Relaxed crystal structures

BaLu2O4 (Pnma), relaxed in PBE0:
{"group": "Pnma", "cell": {"a": 10.304, "b": 3.385, "c": 11.955}, "sites": [["Ba", "4c", 0.2462, 0.25, 0.1495], ["Lu", "4c", 0.072, 0.25, 0.3893], ["Lu", "4c", 0.0783, 0.25, 0.8921], ["O", "4c", 0.0707, 0.25, 0.5737], ["O", "4c", 0.2911, 0.25, 0.8449], ["O", "4c", 0.3861, 0.25, 0.5183], ["O", "4c", 0.4804, 0.25, 0.2828]]}

Ba8In8O19 (Cm), relaxed in PBE0:
{"group": "Cm", "cell": {"a": 8.628, "b": 16.53, "c": 8.492, "beta": 91.78}, "sites": [["Ba", "4b", 0, 0.1377, 0], ["Ba", "4b", 0.0001, 0.3599, 0.5022], ["Ba", "4b", 0.0208, 0.3608, 0.9853], ["Ba", "4b", 0.0259, 0.1459, 0.4841], ["In", "2a", 0.2406, 0, 0.7814], ["In", "2a", 0.3045, 0, 0.224], ["In", "2a", 0.7512, 0, 0.3304], ["In", "2a", 0.8047, 0, 0.685], ["In", "4b", 0.2598, 0.2525, 0.2403], ["In", "4b", 0.2589, 0.2527, 0.7423], ["O", "2a", 0.0071, 0, 0.8301], ["O", "2a", 0.3697, 0, 0.9915], ["O", "2a", 0.5094, 0, 0.3562], ["O", "4b", 0.0086, 0.2411, 0.7452], ["O", "4b", 0.0093, 0.2601, 0.2454], ["O", "4b", 0.2158, 0.1123, 0.2584], ["O", "4b", 0.2204, 0.3886, 0.7584], ["O", "4b", 0.2616, 0.2581, 0.4908], ["O", "4b", 0.2631, 0.2431, 0.9916], ["O", "4b", 0.2762, 0.1135, 0.6988], ["O", "4b", 0.286, 0.3904, 0.2174]]}

BaSb2O6 (P-31m), relaxed in PBE0:
{"group": "P-31m", "cell": {"a": 5.312, "c": 5.806}, "sites": [["Ba", "1a", 0, 0, 0], ["Sb", "2d", "1/3", "2/3", 0.5], ["O", "6k", 0.385, 0, 0.6913]]}

Ba2Sn3O8 (C2/m), relaxed in PBE0:
{"group": "C2/m", "cell": {"a": 12.608, "b": 6.478, "c": 5.464, "beta": 110.1}, "sites": [["Ba", "4i", 0.2824, 0, 0.8317], ["Sn", "2a", 0, 0, 0], ["Sn", "4h", 0, 0.2594, 0.5], ["O", "4i", 0.0909, 0, 0.4033], ["O", "4i", 0.3977, 0, 0.5248], ["O", "8j", 0.0929, 0.2165, 0.885]]}

Ba3La4O9 (R3), relaxed in PBE0:
{"group": "R3", "cell": {"a": 6.348, "c": 27.034}, "sites": [["Ba", "3a", 0, 0, 0], ["Ba", "3a", 0, 0, 0.1721], ["Ba", "3a", 0, 0, 0.5728], ["La", "3a", 0, 0, 0.3049], ["La", "3a", 0, 0, 0.4324], ["La", "3a", 0, 0, 0.7397], ["La", "3a", 0, 0, 0.8689], ["O", "9b", 0.0193, 0.616, 0.0333], ["O", "9b", 0.0717, 0.3372, 0.9199], ["O", "9b", 0.077, 0.734, 0.4787]]}

BaBi2O6 (P-31m), relaxed in PBE0:
{"group": "P-31m", "cell": {"a": 5.575, "c": 5.788}, "sites": [["Ba", "1a", 0, 0, 0], ["Bi", "2d", "1/3", "2/3", 0.5], ["O", "6k", 0.3807, 0, 0.2982]]}
